Relaxed structures: Fm-3m MgO(100) on Pm-3m SrZrO3(100)

2 cells of MgO(100) on 1 of SrZrO3(100), with [010] along [010]; the film is strained by −1.1% and −1.1% in the plane and +0.8% along its normal. The learned potential PET-MAD placed the film on the substrate, for up to three pairs of terminations. DFT then relaxed up to 6 Å on each side of the interface, with the rest of the substrate held and the rest of the film rigid, and the same atoms of each slab alone.

The interface (18 Mg, 33 O, 5 Sr and 5 Zr atoms), relaxed in r2SCAN+rVV10:
61
Lattice="4.1398 0 0 0 4.1398 0 0 0 51.2" pbc="T T F"
O 2.052 2.053 6.727
Sr 0.012 0.011 7.038
Zr 2.069 2.069 8.752
O 4.137 2.063 8.809
O 2.067 4.137 8.809
O 2.069 2.069 10.884
Sr 0 4.137 10.945
O 2.07 0 12.94
O 0 2.07 12.94
Zr 2.07 2.07 12.94
Sr 0 0 15.01
O 2.07 2.07 15.01
O 2.07 0 17.08
O 0 2.07 17.08
Zr 2.07 2.07 17.08
Sr 0 0 19.15
O 2.07 2.07 19.15
O 0.003 2.049 21.214
Zr 2.071 2.068 21.206
O 2.078 4.133 21.213
O 2.074 2.061 23.287
Sr 4.134 0.019 23.38
O 2.071 0.003 25.337
O 0 2.072 25.337
Zr 2.069 2.076 25.294
O 2.071 2.073 27.499
Mg 2.071 0.004 27.59
Mg 0.001 2.073 27.59
O 0.001 0.003 27.708
Mg 0.001 0.003 29.725
O 2.071 0.003 29.731
O 0.001 2.073 29.731
Mg 2.071 2.073 29.755
Mg 2.071 0.003 31.849
Mg 0.001 2.073 31.849
O 2.071 2.073 31.848
O 0.001 0.003 31.852
Mg 0.001 0.003 33.962
O 2.071 0.003 33.962
O 0.001 2.073 33.962
Mg 2.071 2.073 33.962
O 0.001 0.003 36.072
Mg 2.071 0.003 36.072
Mg 0.001 2.073 36.072
O 2.071 2.073 36.072
Mg 0.001 0.003 38.182
O 2.071 0.003 38.182
O 0.001 2.073 38.182
Mg 2.071 2.073 38.182
O 0 0.002 40.276
Mg 2.07 0.002 40.295
Mg 0 2.072 40.295
O 2.07 2.072 40.276
Mg 0 0.001 42.401
O 2.069 0.001 42.381
Mg 2.07 2.071 42.401
O 4.139 2.071 42.381
O 0 0 44.515
Mg 2.07 0 44.501
Mg 0 2.07 44.501
O 2.07 2.07 44.515

The strained slab of Fm-3m MgO(100) alone (18 Mg and 18 O atoms), relaxed in r2SCAN+rVV10:
36
Lattice="4.1398 0 0 0 4.1398 0 0 0 30.24" pbc="T T F"
O 0.003 0.005 6.643
O 2.073 2.075 6.643
Mg 2.073 0.005 6.683
Mg 0.003 2.075 6.683
Mg 0.003 0.005 8.777
O 2.073 0.005 8.784
O 0.003 2.075 8.784
Mg 2.073 2.075 8.777
O 0.003 0.006 10.896
Mg 2.073 0.006 10.896
Mg 0.003 2.075 10.896
O 2.073 2.075 10.896
Mg 0.003 0.006 13.01
O 2.073 0.006 13.01
O 0.003 2.076 13.01
Mg 2.073 2.076 13.01
O 0.003 0.006 15.12
Mg 2.073 0.006 15.12
Mg 0.003 2.076 15.12
O 2.073 2.076 15.12
Mg 0.003 0.006 17.23
O 2.073 0.006 17.23
O 0.003 2.076 17.23
Mg 2.073 2.076 17.23
O 0.002 0.004 19.324
Mg 2.072 0.004 19.343
Mg 0.002 2.074 19.343
O 2.072 2.075 19.324
Mg 0.002 0.003 21.449
O 2.071 0.003 21.429
O 0.001 2.073 21.429
Mg 2.072 2.073 21.449
Mg 2.072 0.002 23.549
Mg 0.002 2.072 23.549
O 0.002 0.003 23.563
O 2.072 2.073 23.563

The interface (18 Mg, 33 O, 5 Sr and 5 Zr atoms), relaxed in r2SCAN+rVV10:
61
Lattice="4.1398 0 0 0 4.1398 0 0 0 51.2" pbc="T T F"
O 0.002 2.064 6.7
Zr 2.068 2.065 6.686
O 2.075 4.136 6.699
Sr 4.132 4.134 8.52
O 2.075 2.068 8.64
O 0.004 2.07 10.726
Zr 2.071 2.069 10.731
O 2.084 4.139 10.728
Sr 0 0 12.777
O 2.07 2.07 12.777
O 2.07 0 14.847
O 0 2.07 14.847
Zr 2.07 2.07 14.847
Sr 0 0 16.917
O 2.07 2.07 16.917
O 2.07 0 18.987
O 0 2.07 18.987
Zr 2.07 2.07 18.987
Sr 4.025 0.024 21.009
O 2.164 2.049 21.051
O 0.008 2.032 23.051
Zr 2.023 2.06 23.142
O 2.089 4.123 23.113
Sr 3.859 4.133 24.921
O 2.368 2.056 25.174
Mg 2.526 2.053 27.278
O 2.607 4.122 27.495
O 0.477 2.052 27.568
Mg 0.536 4.121 27.799
Mg 0.498 2.051 29.732
O 2.569 2.052 29.744
Mg 2.585 4.122 29.741
O 0.513 4.121 29.761
O 0.504 2.051 31.859
Mg 2.574 2.051 31.851
Mg 0.508 4.121 31.873
O 2.578 4.121 31.859
Mg 0.507 2.051 33.974
O 2.577 2.051 33.974
O 0.507 4.121 33.974
Mg 2.577 4.121 33.974
O 0.507 2.051 36.084
Mg 2.577 2.051 36.084
Mg 0.507 4.121 36.084
O 2.577 4.121 36.084
Mg 0.507 2.051 38.194
O 2.577 2.051 38.194
O 0.507 4.121 38.194
Mg 2.577 4.121 38.194
O 0.505 2.05 40.288
Mg 2.576 2.049 40.307
Mg 0.506 4.119 40.307
O 2.575 4.12 40.288
Mg 0.505 2.049 42.413
O 2.575 2.049 42.393
O 0.505 4.119 42.393
Mg 2.575 4.118 42.413
O 0.506 2.048 44.527
Mg 2.575 2.047 44.513
Mg 0.505 4.117 44.513
O 2.575 4.118 44.527
